Relaxed surfaces of ZnTiO3 (Imma)

Miller indices refer to the conventional cell with roughly a = 6.0 Å, b = 17.9 Å, c = 8.4 Å. A slab's termination, or an adsorbate's site, needn't be the most stable one. Unless it was free, the lattice is the bulk crystal's, which may come from another functional.

A (001) slab with H2O added as an adsorbate (2 H, 49 O, 16 Ti and 16 Zn atoms), relaxed in r2SCAN+U with the first 17 atoms held:
83
Lattice="5.9672 0 0 0 17.7037 0 0 0 25.2723" pbc="T T F"
Zn 5.772 5.044 6.582
O 1.465 1.804 6.839
O 4.737 6.74 6.784
O 4.108 4.22 6.914
O 1.59 4.7 6.933
O 1.847 7.43 7.109
O 4.226 1.328 7.153
Ti 3.016 2.572 7.168
Ti 2.982 6.11 7.176
Zn 5.953 1.393 7.88
Zn 0.112 7.51 7.938
O 0.007 9.179 8.943
O 0.021 17.365 8.957
O 2.891 3.004 9.061
O 3.056 5.81 9.051
O 2.999 11.555 9.223
O 2.991 14.992 9.199
Zn 1.444 4.383 8.997
Zn 4.422 4.345 9.095
O 5.9 2.973 9.368
O 0.036 5.876 9.361
O 3.016 9.069 9.409
O 2.988 17.477 9.439
Ti 1.527 10.292 9.531
Ti 4.487 10.315 9.545
O 0.033 11.558 9.543
O 0.01 14.967 9.536
Ti 1.512 16.262 9.512
Ti 4.477 16.259 9.509
Zn 3.007 7.307 10.216
Zn 2.992 13.286 10.19
Zn 2.998 1.533 10.26
Ti 5.875 2.889 11.236
Ti 0.032 5.836 11.219
O 1.477 10.44 11.344
O 4.55 10.452 11.349
O 1.447 16.089 11.326
O 4.542 16.086 11.315
O 1.39 1.595 11.401
O 1.294 4.416 11.393
O 4.63 4.442 11.383
O 1.456 7.266 11.442
O 4.551 7.266 11.444
O 1.334 13.275 11.394
O 4.659 13.263 11.389
O 4.489 1.629 11.523
Ti 0.033 14.748 11.507
Ti 0.052 11.799 11.561
Zn 3.009 16.191 12.546
Zn 2.949 4.397 12.568
Zn 3.018 10.377 12.614
Ti 1.511 1.423 13.205
Ti 1.513 7.399 13.246
Ti 4.483 7.378 13.238
O 2.977 0.216 13.309
O 5.956 2.699 13.274
O 0.021 6.143 13.25
O 3.006 8.637 13.401
O 0.013 11.823 13.402
O 5.919 14.71 13.405
Ti 4.5 1.471 13.463
Zn 4.393 13.325 13.484
O 2.934 2.71 13.596
O 2.989 6.152 13.557
O 0.064 0.256 13.733
O 3.029 11.919 13.743
O 2.948 14.7 13.743
O 0.004 8.535 13.848
Zn 1.43 13.325 13.796
Zn 0.068 16.262 14.805
Zn 0.09 10.199 14.86
O 4.312 1.206 15.551
Ti 2.932 11.66 15.639
Ti 3.057 15.143 15.621
H 4.245 0.166 15.708
O 1.809 10.335 15.727
O 4.323 16.41 15.664
O 1.487 13.053 15.795
O 4.698 11.023 15.944
O 1.537 15.954 15.933
H 3.559 1.625 15.979
O 3.964 13.515 16.144
Zn 5.679 12.741 16.194

A (001) slab with H2O added as an adsorbate (2 H, 49 O, 16 Ti and 16 Zn atoms), relaxed in r2SCAN+U with the first 17 atoms held:
83
Lattice="5.9672 0 0 0 17.7037 0 0 0 25.2723" pbc="T T F"
Zn 5.772 5.044 6.582
O 1.465 1.804 6.839
O 4.737 6.74 6.784
O 4.108 4.22 6.914
O 1.59 4.7 6.933
O 1.847 7.43 7.109
O 4.226 1.328 7.153
Ti 3.016 2.572 7.168
Ti 2.982 6.11 7.176
Zn 5.953 1.393 7.88
Zn 0.112 7.51 7.938
O 0.007 9.179 8.943
O 0.021 17.365 8.957
O 2.891 3.004 9.061
O 3.056 5.81 9.051
O 2.999 11.555 9.223
O 2.991 14.992 9.199
Zn 1.45 4.394 8.977
Zn 4.424 4.338 9.106
O 5.921 2.969 9.379
O 0.041 5.865 9.365
O 3.012 9.07 9.396
O 2.973 17.47 9.425
Ti 1.522 10.31 9.527
Ti 4.489 10.317 9.528
O 0.026 11.564 9.529
O 5.958 14.97 9.537
Ti 1.493 16.239 9.513
Ti 4.472 16.253 9.51
Zn 2.975 1.508 10.223
Zn 3.007 7.324 10.204
Zn 2.991 13.287 10.216
Ti 0.005 2.944 11.243
Ti 0.027 5.872 11.22
O 1.463 10.438 11.331
O 4.559 10.434 11.33
O 1.419 16.107 11.326
O 4.526 16.107 11.323
O 1.316 4.406 11.404
O 4.656 4.424 11.386
O 1.464 7.249 11.446
O 4.554 7.246 11.441
O 1.317 13.283 11.393
O 4.658 13.263 11.402
O 1.428 1.583 11.463
O 4.52 1.584 11.466
Ti 0.002 14.743 11.545
Ti 0.018 11.817 11.563
Zn 2.975 16.193 12.532
Zn 2.992 4.41 12.586
Zn 3.011 10.366 12.56
O 0.026 6.136 13.245
Ti 4.491 7.385 13.249
Ti 1.494 1.443 13.276
Ti 4.471 1.429 13.277
O 5.959 2.704 13.259
Ti 1.518 7.4 13.257
O 2.975 0.21 13.384
O 3.013 8.624 13.363
O 0.047 11.798 13.401
O 5.912 14.73 13.414
O 2.99 2.688 13.593
O 2.998 6.147 13.575
O 3.096 11.874 13.696
Zn 4.452 13.348 13.716
O 2.856 14.703 13.693
Zn 1.451 13.254 13.775
O 0.022 0.305 13.856
O 0.005 8.528 13.856
Zn 0.132 10.23 14.886
Zn 5.933 16.27 14.9
O 1.9 10.23 15.642
Ti 3.004 11.582 15.577
Ti 2.983 15.058 15.569
O 4.193 16.303 15.672
O 1.608 12.944 15.766
O 4.101 13.499 15.792
O 4.783 11.032 16.046
O 1.364 15.74 16.078
Zn 5.783 12.738 16.438
H 0.676 14.87 17.184
O 0.213 14.21 17.823
H 5.403 14.675 18.146

A (001) slab with H2O added as an adsorbate (2 H, 49 O, 16 Ti and 16 Zn atoms), relaxed in r2SCAN+U with the first 17 atoms held:
83
Lattice="5.9672 0 0 0 17.7037 0 0 0 25.2723" pbc="T T F"
Zn 5.772 5.044 6.582
O 1.465 1.804 6.839
O 4.737 6.74 6.784
O 4.108 4.22 6.914
O 1.59 4.7 6.933
O 1.847 7.43 7.109
O 4.226 1.328 7.153
Ti 3.016 2.572 7.168
Ti 2.982 6.11 7.176
Zn 5.953 1.393 7.88
Zn 0.112 7.51 7.938
O 0.007 9.179 8.943
O 0.021 17.365 8.957
O 2.891 3.004 9.061
O 3.056 5.81 9.051
O 2.999 11.555 9.223
O 2.991 14.992 9.199
Zn 1.447 4.383 8.967
Zn 4.424 4.348 9.138
O 5.926 2.966 9.373
O 0.065 5.868 9.361
O 2.999 9.063 9.413
O 2.976 17.47 9.44
Ti 1.518 10.294 9.517
Ti 4.473 10.305 9.538
O 0.017 11.565 9.528
Ti 1.499 16.253 9.528
Ti 4.471 16.259 9.529
O 5.964 14.978 9.557
Zn 2.979 1.524 10.233
Zn 2.981 7.299 10.241
Zn 2.977 13.288 10.181
Ti 0.003 2.975 11.243
Ti 0.117 5.92 11.214
O 1.451 10.454 11.325
O 4.535 10.458 11.331
O 4.515 16.093 11.345
O 1.341 4.396 11.404
O 4.679 4.421 11.378
O 4.587 7.238 11.387
O 1.31 13.282 11.389
O 4.631 13.27 11.379
O 1.443 16.09 11.354
O 1.43 1.573 11.454
O 4.533 1.574 11.454
O 1.494 7.212 11.512
Ti 0.039 11.825 11.521
Ti 0.018 14.771 11.554
Zn 3.033 4.41 12.573
Zn 2.989 10.361 12.564
Zn 2.985 16.151 12.62
Ti 4.472 7.403 13.183
Ti 1.503 1.441 13.256
Ti 4.479 1.421 13.259
O 5.966 2.698 13.257
O 0.026 6.142 13.269
O 3.014 8.624 13.319
O 2.983 0.195 13.388
Ti 1.491 7.351 13.437
O 5.903 11.823 13.385
Zn 4.313 13.27 13.433
O 5.868 14.693 13.419
O 3.001 2.679 13.575
O 3.049 6.124 13.578
O 5.922 8.579 13.738
O 0.026 0.295 13.82
O 2.942 11.859 13.76
O 2.898 14.621 13.776
Zn 1.338 13.32 13.875
Zn 5.966 10.243 14.755
Zn 0.003 16.316 14.905
O 1.677 7.594 15.55
Ti 2.827 11.542 15.624
H 1.783 8.612 15.724
O 1.731 10.117 15.695
Ti 3.027 15.074 15.679
O 4.277 16.274 15.707
O 1.321 12.823 15.819
O 4.57 10.909 15.913
O 1.465 15.833 15.949
H 2.412 7.135 15.967
Zn 5.514 12.678 16.246
O 3.786 13.366 16.237

A (001) slab with H2O added as an adsorbate (2 H, 49 O, 16 Ti and 16 Zn atoms), relaxed in r2SCAN+U with the first 17 atoms held:
83
Lattice="5.9672 0 0 0 17.7037 0 0 0 25.2723" pbc="T T F"
Zn 5.772 5.044 6.582
O 1.465 1.804 6.839
O 4.737 6.74 6.784
O 4.108 4.22 6.914
O 1.59 4.7 6.933
O 1.847 7.43 7.109
O 4.226 1.328 7.153
Ti 3.016 2.572 7.168
Ti 2.982 6.11 7.176
Zn 5.953 1.393 7.88
Zn 0.112 7.51 7.938
O 0.007 9.179 8.943
O 0.021 17.365 8.957
O 2.891 3.004 9.061
O 3.056 5.81 9.051
O 2.999 11.555 9.223
O 2.991 14.992 9.199
Zn 1.445 4.383 8.994
Zn 4.422 4.343 9.093
O 5.902 2.967 9.369
O 0.036 5.874 9.353
O 3.014 9.072 9.41
O 2.986 17.479 9.439
Ti 1.525 10.3 9.534
Ti 4.489 10.313 9.543
O 0.029 11.562 9.549
O 0.005 14.966 9.533
Ti 1.508 16.259 9.51
Ti 4.474 16.26 9.505
Zn 3.008 7.311 10.208
Zn 2.997 13.287 10.204
Zn 2.995 1.532 10.263
Ti 5.886 2.883 11.233
Ti 0.029 5.834 11.21
O 1.471 10.441 11.344
O 4.557 10.445 11.349
O 1.436 16.096 11.321
O 4.539 16.088 11.312
O 1.387 1.583 11.411
O 1.294 4.412 11.38
O 4.634 4.439 11.371
O 1.458 7.26 11.435
O 4.553 7.263 11.438
O 1.331 13.276 11.396
O 4.662 13.26 11.408
O 4.496 1.624 11.519
Ti 0.021 14.745 11.507
Ti 0.033 11.807 11.57
Zn 2.952 4.409 12.537
Zn 2.998 16.214 12.524
Zn 3.014 10.364 12.591
Ti 1.504 1.419 13.22
O 0.023 6.136 13.242
Ti 1.518 7.388 13.237
Ti 4.485 7.374 13.232
O 2.99 0.223 13.327
O 5.955 2.706 13.288
O 3.009 8.631 13.397
O 0.05 11.825 13.422
O 5.938 14.718 13.403
Ti 4.474 1.502 13.458
O 2.942 2.726 13.546
O 2.993 6.147 13.548
Zn 4.437 13.357 13.622
O 0.081 0.264 13.745
O 3.069 11.902 13.721
O 2.924 14.719 13.706
O 0.01 8.526 13.842
Zn 1.472 13.308 13.757
Zn 0.12 10.179 14.842
Zn 0.038 16.263 14.791
O 4.164 1.184 15.545
Ti 3 11.635 15.602
Ti 3.027 15.128 15.583
H 4.15 0.135 15.676
O 1.84 10.342 15.704
O 4.288 16.398 15.652
O 1.614 13.073 15.813
O 4.119 13.513 15.891
O 1.509 15.93 15.917
O 4.755 10.997 15.979
H 4.798 1.537 16.177
Zn 5.8 12.68 16.162

A (001) slab with H2O added as an adsorbate (2 H, 49 O, 16 Ti and 16 Zn atoms), relaxed in r2SCAN+U with the first 17 atoms held:
83
Lattice="5.9672 0 0 0 17.7037 0 0 0 25.2723" pbc="T T F"
Zn 5.772 5.044 6.582
O 1.465 1.804 6.839
O 4.737 6.74 6.784
O 4.108 4.22 6.914
O 1.59 4.7 6.933
O 1.847 7.43 7.109
O 4.226 1.328 7.153
Ti 3.016 2.572 7.168
Ti 2.982 6.11 7.176
Zn 5.953 1.393 7.88
Zn 0.112 7.51 7.938
O 0.007 9.179 8.943
O 0.021 17.365 8.957
O 2.891 3.004 9.061
O 3.056 5.81 9.051
O 2.999 11.555 9.223
O 2.991 14.992 9.199
Zn 1.439 4.397 8.968
Zn 4.42 4.312 9.168
O 5.947 2.983 9.368
O 0.059 5.91 9.368
O 3.012 9.066 9.419
O 2.968 17.48 9.437
Ti 1.526 10.28 9.53
Ti 4.479 10.302 9.544
O 5.958 14.967 9.54
Ti 1.505 16.266 9.51
Ti 4.456 16.288 9.509
O 0.029 11.558 9.553
Zn 3.004 7.286 10.231
Zn 2.978 13.286 10.171
Zn 2.937 1.55 10.279
Ti 0.155 2.838 11.25
Ti 0.003 5.82 11.216
O 1.473 10.447 11.348
O 1.431 16.076 11.326
O 4.51 16.087 11.317
O 4.55 1.605 11.386
O 1.338 4.433 11.403
O 4.655 4.469 11.358
O 4.538 10.454 11.351
O 1.32 13.279 11.412
O 4.639 13.258 11.37
O 1.458 1.606 11.521
O 1.466 7.288 11.458
O 4.559 7.297 11.453
Ti 0.042 11.785 11.545
Ti 0.006 14.756 11.474
Zn 3.021 4.403 12.547
Zn 3.008 10.357 12.619
Zn 2.966 16.238 12.561
Ti 4.415 1.475 13.188
Ti 1.523 7.381 13.247
Ti 4.492 7.389 13.246
O 5.94 2.696 13.267
O 0.021 6.154 13.263
O 2.957 0.224 13.37
O 5.942 11.827 13.401
Zn 4.347 13.317 13.402
O 5.86 14.715 13.399
O 3.009 8.651 13.454
Ti 1.429 1.457 13.646
O 3.031 2.736 13.571
O 3.006 6.16 13.553
O 5.867 0.245 13.717
O 2.984 11.926 13.749
Zn 1.386 13.317 13.715
O 2.911 14.701 13.751
O 0.013 8.547 13.86
Zn 5.806 16.285 14.696
Zn 0.057 10.194 14.84
O 1.536 1.396 15.516
Ti 2.914 11.715 15.643
Ti 2.965 15.009 15.633
O 4.22 16.16 15.746
O 1.698 10.488 15.83
O 1.457 13.238 15.761
H 2.218 1.934 15.93
O 4.659 11.043 15.918
O 1.415 16.185 15.887
H 1.65 17.128 15.989
Zn 5.677 12.725 16.155
O 3.915 13.474 16.221

A (001) slab (48 O, 16 Ti and 16 Zn atoms), relaxed in r2SCAN+U with the first 17 atoms held:
80
Lattice="5.9672 0 0 0 17.7037 0 0 0 25.2723" pbc="T T F"
Zn 5.772 5.044 6.582
O 1.465 1.804 6.839
O 4.737 6.74 6.784
O 4.108 4.22 6.914
O 1.59 4.7 6.933
O 1.847 7.43 7.109
O 4.226 1.328 7.153
Ti 3.016 2.572 7.168
Ti 2.982 6.11 7.176
Zn 5.953 1.393 7.88
Zn 0.112 7.51 7.938
O 0.007 9.179 8.943
O 0.021 17.365 8.957
O 2.891 3.004 9.061
O 3.056 5.81 9.051
O 2.999 11.555 9.223
O 2.991 14.992 9.199
Zn 1.45 4.395 8.976
Zn 4.423 4.338 9.102
O 5.921 2.974 9.368
O 0.043 5.873 9.356
O 3.011 9.071 9.398
O 2.978 17.469 9.432
Ti 1.522 10.302 9.528
Ti 4.486 10.319 9.542
O 0.028 11.561 9.534
O 5.965 14.973 9.546
Ti 1.499 16.247 9.522
Ti 4.474 16.251 9.523
Zn 2.98 1.511 10.223
Zn 3.005 7.322 10.2
Zn 2.987 13.287 10.198
Ti 0.009 2.947 11.234
Ti 0.023 5.872 11.21
O 1.47 10.443 11.339
O 4.547 10.447 11.343
O 1.438 16.098 11.342
O 4.523 16.096 11.336
O 1.318 4.415 11.39
O 4.655 4.433 11.373
O 1.46 7.259 11.437
O 4.553 7.256 11.433
O 1.318 13.282 11.388
O 4.646 13.263 11.394
O 1.428 1.591 11.45
O 4.525 1.595 11.453
Ti 0.023 14.754 11.548
Ti 0.043 11.813 11.563
Zn 2.991 4.411 12.575
Zn 3.011 10.385 12.601
Zn 2.989 16.169 12.594
O 5.961 2.721 13.242
O 0.024 6.138 13.236
Ti 1.516 7.398 13.245
Ti 4.486 7.387 13.238
Ti 1.496 1.449 13.265
Ti 4.474 1.442 13.267
O 2.977 0.222 13.355
O 3.009 8.63 13.374
O 5.966 11.814 13.398
O 5.884 14.702 13.414
Zn 4.356 13.322 13.501
O 2.993 2.699 13.584
O 2.996 6.149 13.557
O 2.893 14.662 13.749
O 0.024 0.324 13.822
O 0.002 8.527 13.834
O 3.011 11.9 13.751
Zn 1.388 13.313 13.849
Zn 0.087 10.2 14.863
Zn 5.955 16.313 14.919
Ti 2.915 11.607 15.641
O 4.231 16.35 15.63
O 1.814 10.256 15.699
Ti 3.011 15.111 15.651
O 1.447 12.968 15.823
O 4.679 10.98 15.942
O 1.461 15.894 15.954
Zn 5.635 12.727 16.225
O 3.921 13.464 16.154

A (001) slab with NH3 added as an adsorbate (3 H, 1 N, 48 O, 16 Ti and 16 Zn atoms), relaxed in r2SCAN+U with the first 17 atoms held:
84
Lattice="5.9672 0 0 0 17.7037 0 0 0 25.2723" pbc="T T F"
Zn 5.772 5.044 6.582
O 1.465 1.804 6.839
O 4.737 6.74 6.784
O 4.108 4.22 6.914
O 1.59 4.7 6.933
O 1.847 7.43 7.109
O 4.226 1.328 7.153
Ti 3.016 2.572 7.168
Ti 2.982 6.11 7.176
Zn 5.953 1.393 7.88
Zn 0.112 7.51 7.938
O 0.007 9.179 8.943
O 0.021 17.365 8.957
O 2.891 3.004 9.061
O 3.056 5.81 9.051
O 2.999 11.555 9.223
O 2.991 14.992 9.199
Zn 1.448 4.384 8.965
Zn 4.423 4.348 9.133
O 5.927 2.968 9.37
O 0.063 5.872 9.358
O 3 9.063 9.413
O 2.976 17.469 9.436
Ti 1.52 10.292 9.523
Ti 4.474 10.305 9.544
O 0.018 11.562 9.538
Ti 1.499 16.251 9.524
Ti 4.471 16.258 9.524
O 5.964 14.976 9.552
Zn 2.977 1.52 10.228
Zn 2.978 7.3 10.235
Zn 2.979 13.287 10.185
Ti 0.001 2.979 11.238
Ti 0.116 5.925 11.208
O 1.458 10.45 11.333
O 4.534 10.453 11.341
O 1.441 16.092 11.349
O 4.517 16.095 11.34
O 1.338 4.404 11.399
O 4.678 4.428 11.368
O 4.585 7.258 11.386
O 1.312 13.283 11.393
O 4.635 13.269 11.381
O 1.429 1.58 11.452
O 4.53 1.582 11.451
O 1.489 7.219 11.505
Ti 0.041 11.821 11.529
Ti 0.017 14.769 11.549
Zn 3.032 4.408 12.554
Zn 2.994 10.36 12.59
Zn 2.986 16.161 12.612
Ti 4.469 7.39 13.18
Ti 1.5 1.446 13.253
Ti 4.477 1.429 13.256
O 5.963 2.708 13.254
O 0.013 6.147 13.27
O 2.98 0.205 13.38
Ti 1.489 7.373 13.431
O 2.994 8.625 13.38
O 5.918 11.822 13.388
Zn 4.322 13.285 13.441
O 5.867 14.7 13.413
O 3.061 6.122 13.547
O 2.998 2.687 13.576
O 0.023 0.305 13.82
O 5.923 8.571 13.792
O 2.96 11.874 13.763
Zn 1.353 13.321 13.848
O 2.897 14.637 13.767
Zn 0.028 10.26 14.786
Zn 5.963 16.316 14.906
Ti 2.848 11.591 15.641
N 1.654 7.38 15.657
O 1.734 10.219 15.748
Ti 3.008 15.085 15.671
O 4.263 16.284 15.689
O 1.355 12.922 15.808
H 1.826 8.375 15.887
O 4.603 10.951 15.931
H 2.418 6.811 16.001
O 1.466 15.884 15.956
H 0.814 7.093 16.146
Zn 5.549 12.718 16.233
O 3.817 13.407 16.25

A (001) slab with NH3 added as an adsorbate (3 H, 1 N, 48 O, 16 Ti and 16 Zn atoms), relaxed in r2SCAN+U with the first 17 atoms held:
84
Lattice="5.9672 0 0 0 17.7037 0 0 0 25.2723" pbc="T T F"
Zn 5.772 5.044 6.582
O 1.465 1.804 6.839
O 4.737 6.74 6.784
O 4.108 4.22 6.914
O 1.59 4.7 6.933
O 1.847 7.43 7.109
O 4.226 1.328 7.153
Ti 3.016 2.572 7.168
Ti 2.982 6.11 7.176
Zn 5.953 1.393 7.88
Zn 0.112 7.51 7.938
O 0.007 9.179 8.943
O 0.021 17.365 8.957
O 2.891 3.004 9.061
O 3.056 5.81 9.051
O 2.999 11.555 9.223
O 2.991 14.992 9.199
Zn 1.446 4.384 8.994
Zn 4.423 4.344 9.086
O 5.902 2.968 9.363
O 0.033 5.873 9.353
O 3.013 9.073 9.413
O 2.984 17.475 9.435
Ti 1.523 10.304 9.537
Ti 4.488 10.314 9.545
O 0.003 14.97 9.542
Ti 1.505 16.255 9.515
Ti 4.474 16.259 9.511
O 0.027 11.564 9.55
Zn 2.997 1.527 10.249
Zn 3.008 7.313 10.205
Zn 2.996 13.288 10.21
Ti 5.875 2.885 11.226
Ti 0.032 5.832 11.208
O 1.467 10.444 11.347
O 1.437 16.102 11.329
O 4.534 16.097 11.322
O 1.391 1.577 11.402
O 1.294 4.409 11.374
O 4.632 4.434 11.372
O 1.457 7.255 11.434
O 4.552 7.257 11.437
O 4.556 10.447 11.351
O 1.328 13.281 11.401
O 4.661 13.266 11.414
O 4.49 1.624 11.512
Ti 0.017 14.753 11.527
Ti 0.029 11.817 11.574
Zn 2.95 4.401 12.537
Zn 2.993 16.212 12.546
Zn 3.011 10.365 12.589
Ti 1.515 1.445 13.202
O 0.023 6.13 13.242
Ti 1.517 7.386 13.235
Ti 4.484 7.369 13.23
O 0 2.706 13.27
O 2.992 0.225 13.368
O 3.008 8.625 13.39
O 0.046 11.827 13.425
O 5.937 14.723 13.413
Ti 4.506 1.454 13.452
O 2.917 2.723 13.565
O 2.991 6.141 13.552
Zn 4.434 13.36 13.647
O 3.062 11.897 13.722
O 2.921 14.717 13.72
O 0.057 0.278 13.787
O 0.008 8.518 13.838
Zn 1.471 13.312 13.771
Zn 0.116 10.175 14.837
Zn 0.021 16.252 14.847
Ti 2.994 11.62 15.601
Ti 3.03 15.127 15.606
N 4.341 1.432 15.667
O 1.833 10.322 15.7
O 4.284 16.362 15.694
O 1.605 13.055 15.827
H 4.189 0.423 15.869
O 4.113 13.486 15.885
O 1.51 15.951 15.942
H 3.578 1.985 16.037
O 4.745 10.973 15.982
H 5.187 1.72 16.144
Zn 5.792 12.655 16.167

A (001) slab with NH3 added as an adsorbate (3 H, 1 N, 48 O, 16 Ti and 16 Zn atoms), relaxed in r2SCAN+U with the first 17 atoms held:
84
Lattice="5.9672 0 0 0 17.7037 0 0 0 25.2723" pbc="T T F"
Zn 5.772 5.044 6.582
O 1.465 1.804 6.839
O 4.737 6.74 6.784
O 4.108 4.22 6.914
O 1.59 4.7 6.933
O 1.847 7.43 7.109
O 4.226 1.328 7.153
Ti 3.016 2.572 7.168
Ti 2.982 6.11 7.176
Zn 5.953 1.393 7.88
Zn 0.112 7.51 7.938
O 0.007 9.179 8.943
O 0.021 17.365 8.957
O 2.891 3.004 9.061
O 3.056 5.81 9.051
O 2.999 11.555 9.223
O 2.991 14.992 9.199
Zn 1.435 4.368 9.01
Zn 4.425 4.34 9.094
O 5.9 2.968 9.358
O 0.034 5.89 9.355
O 3.016 9.068 9.424
O 2.98 17.48 9.436
Ti 1.531 10.292 9.54
Ti 4.487 10.296 9.538
O 5.967 14.966 9.541
Ti 1.511 16.268 9.509
Ti 4.467 16.282 9.501
O 0.029 11.563 9.563
Zn 3.022 7.287 10.226
Zn 3 13.288 10.192
Zn 2.98 1.553 10.279
Ti 5.807 2.812 11.243
Ti 0.054 5.795 11.21
O 1.475 10.447 11.35
O 1.439 16.095 11.321
O 4.531 16.093 11.313
O 1.373 1.559 11.407
O 1.316 4.427 11.364
O 4.631 4.442 11.372
O 1.468 7.273 11.443
O 4.558 10.444 11.351
O 1.339 13.278 11.404
O 4.663 13.26 11.416
O 4.465 1.624 11.513
O 4.564 7.279 11.451
Ti 0.009 14.76 11.485
Ti 0.014 11.795 11.556
Zn 2.955 4.394 12.526
Zn 2.995 16.285 12.528
Zn 3.017 10.333 12.593
Ti 1.516 1.475 13.217
Ti 1.532 7.37 13.238
Ti 4.5 7.361 13.234
O 0.003 2.706 13.259
O 0.037 6.134 13.254
O 2.983 0.234 13.413
O 3.02 8.632 13.439
O 0.087 11.829 13.427
O 5.949 14.738 13.4
O 3.01 6.142 13.545
O 2.898 2.741 13.58
Zn 1.53 13.266 13.573
Zn 4.481 13.383 13.631
Ti 4.497 1.496 13.674
O 3.11 11.904 13.708
O 2.904 14.739 13.694
O 0.071 0.284 13.834
O 0.035 8.525 13.855
Zn 0.018 16.271 14.746
Zn 0.178 10.16 14.827
N 4.386 1.546 15.625
Ti 3.097 11.666 15.587
Ti 2.863 14.965 15.564
O 4.26 16.296 15.726
O 1.854 10.459 15.754
O 1.731 13.18 15.802
O 4.229 13.524 15.819
H 4.005 17.243 15.796
O 1.473 15.925 15.929
O 4.826 11.011 15.977
H 3.723 2.157 16.084
Zn 5.914 12.669 16.095
H 5.208 1.451 16.208

A (001) slab with NH3 added as an adsorbate (3 H, 1 N, 48 O, 16 Ti and 16 Zn atoms), relaxed in r2SCAN+U with the first 17 atoms held:
84
Lattice="5.9672 0 0 0 17.7037 0 0 0 25.2723" pbc="T T F"
Zn 5.772 5.044 6.582
O 1.465 1.804 6.839
O 4.737 6.74 6.784
O 4.108 4.22 6.914
O 1.59 4.7 6.933
O 1.847 7.43 7.109
O 4.226 1.328 7.153
Ti 3.016 2.572 7.168
Ti 2.982 6.11 7.176
Zn 5.953 1.393 7.88
Zn 0.112 7.51 7.938
O 0.007 9.179 8.943
O 0.021 17.365 8.957
O 2.891 3.004 9.061
O 3.056 5.81 9.051
O 2.999 11.555 9.223
O 2.991 14.992 9.199
Zn 1.435 4.37 9.012
Zn 4.426 4.342 9.095
O 5.899 2.97 9.36
O 0.035 5.892 9.358
O 3.019 9.067 9.419
O 2.981 17.48 9.44
Ti 1.533 10.285 9.535
Ti 4.487 10.3 9.537
O 0.003 14.967 9.549
Ti 1.513 16.272 9.514
Ti 4.468 16.281 9.508
O 0.035 11.561 9.556
Zn 3.024 7.287 10.228
Zn 2.995 13.287 10.188
Zn 2.981 1.556 10.282
Ti 5.807 2.813 11.245
Ti 0.056 5.797 11.214
O 1.482 10.446 11.347
O 4.556 10.448 11.347
O 1.444 16.091 11.331
O 4.531 16.09 11.319
O 1.374 1.56 11.406
O 1.317 4.429 11.369
O 4.633 4.443 11.376
O 1.469 7.278 11.444
O 1.338 13.279 11.411
O 4.659 13.261 11.403
O 4.467 1.622 11.513
O 4.565 7.283 11.452
Ti 0.033 11.788 11.549
Ti 0.019 14.763 11.49
Zn 2.957 4.398 12.534
Zn 3.002 16.275 12.547
Zn 3.025 10.344 12.603
Ti 1.523 1.476 13.215
Ti 1.532 7.379 13.24
Ti 4.501 7.367 13.236
O 0.003 2.7 13.263
O 0.039 6.14 13.255
O 2.985 0.233 13.41
O 3.021 8.639 13.438
O 0.055 11.818 13.411
O 5.915 14.723 13.413
O 3.01 6.149 13.546
Zn 4.427 13.366 13.518
O 2.897 2.74 13.579
Zn 1.477 13.271 13.63
Ti 4.505 1.485 13.676
O 3.088 11.915 13.721
O 2.907 14.725 13.713
O 0.077 0.277 13.837
O 0.035 8.531 13.857
Zn 0.16 10.172 14.835
Zn 0.028 16.272 14.764
N 4.364 1.523 15.625
Ti 3.055 11.681 15.608
Ti 2.856 14.965 15.588
O 4.258 16.288 15.714
O 1.831 10.458 15.777
O 1.636 13.184 15.75
H 4.008 17.238 15.783
O 4.793 11.031 15.947
H 3.687 2.144 16.046
O 4.101 13.514 16.018
O 1.466 15.929 15.964
Zn 5.826 12.721 16.115
H 5.189 1.482 16.212

A (001) slab with NH3 added as an adsorbate (3 H, 1 N, 48 O, 16 Ti and 16 Zn atoms), relaxed in r2SCAN+U with the first 17 atoms held:
84
Lattice="5.9672 0 0 0 17.7037 0 0 0 25.2723" pbc="T T F"
Zn 5.772 5.044 6.582
O 1.465 1.804 6.839
O 4.737 6.74 6.784
O 4.108 4.22 6.914
O 1.59 4.7 6.933
O 1.847 7.43 7.109
O 4.226 1.328 7.153
Ti 3.016 2.572 7.168
Ti 2.982 6.11 7.176
Zn 5.953 1.393 7.88
Zn 0.112 7.51 7.938
O 0.007 9.179 8.943
O 0.021 17.365 8.957
O 2.891 3.004 9.061
O 3.056 5.81 9.051
O 2.999 11.555 9.223
O 2.991 14.992 9.199
Zn 1.449 4.402 8.967
Zn 4.42 4.324 9.142
O 5.945 2.98 9.37
O 0.051 5.886 9.363
O 3.009 9.071 9.413
O 2.964 17.473 9.427
Ti 1.521 10.306 9.538
Ti 4.485 10.307 9.542
O 5.95 14.964 9.531
Ti 1.493 16.241 9.503
Ti 4.463 16.272 9.504
O 0.022 11.561 9.551
Zn 2.938 1.522 10.245
Zn 3.004 7.31 10.21
Zn 2.987 13.286 10.203
Ti 0.105 2.89 11.233
Ti 0.013 5.841 11.214
O 1.463 10.444 11.347
O 1.415 16.09 11.315
O 4.519 16.1 11.313
O 4.541 1.607 11.394
O 1.337 4.421 11.401
O 4.67 4.44 11.366
O 1.466 7.262 11.448
O 4.558 7.266 11.442
O 4.549 10.439 11.35
O 1.312 13.279 11.397
O 4.643 13.256 11.407
O 1.447 1.607 11.511
Ti 5.962 14.744 11.508
Ti 0.016 11.809 11.572
Zn 2.962 16.206 12.525
Zn 3.023 4.398 12.556
Zn 3.003 10.362 12.592
Ti 4.431 1.451 13.19
Ti 1.524 7.379 13.244
Ti 4.492 7.384 13.24
O 2.958 0.218 13.334
O 5.953 2.694 13.274
O 0.025 6.137 13.252
O 3.012 8.631 13.412
O 0.029 11.823 13.424
O 5.899 14.718 13.399
Ti 1.441 1.42 13.455
O 3.034 2.713 13.577
O 3.008 6.145 13.561
Zn 4.401 13.367 13.638
O 5.91 0.259 13.74
O 3.039 11.898 13.723
Zn 1.443 13.305 13.743
O 2.88 14.714 13.699
O 0.014 8.525 13.852
Zn 0.103 10.184 14.845
Zn 5.873 16.237 14.808
Ti 2.984 11.657 15.605
Ti 2.951 15.127 15.586
N 1.669 1.261 15.671
O 1.8 10.382 15.738
O 4.203 16.328 15.686
O 1.583 13.121 15.817
H 1.763 0.25 15.876
O 4.088 13.499 15.863
O 1.453 16.062 15.871
H 2.487 1.742 16.024
O 4.725 10.992 15.982
Zn 5.774 12.676 16.149
H 0.87 1.595 16.198
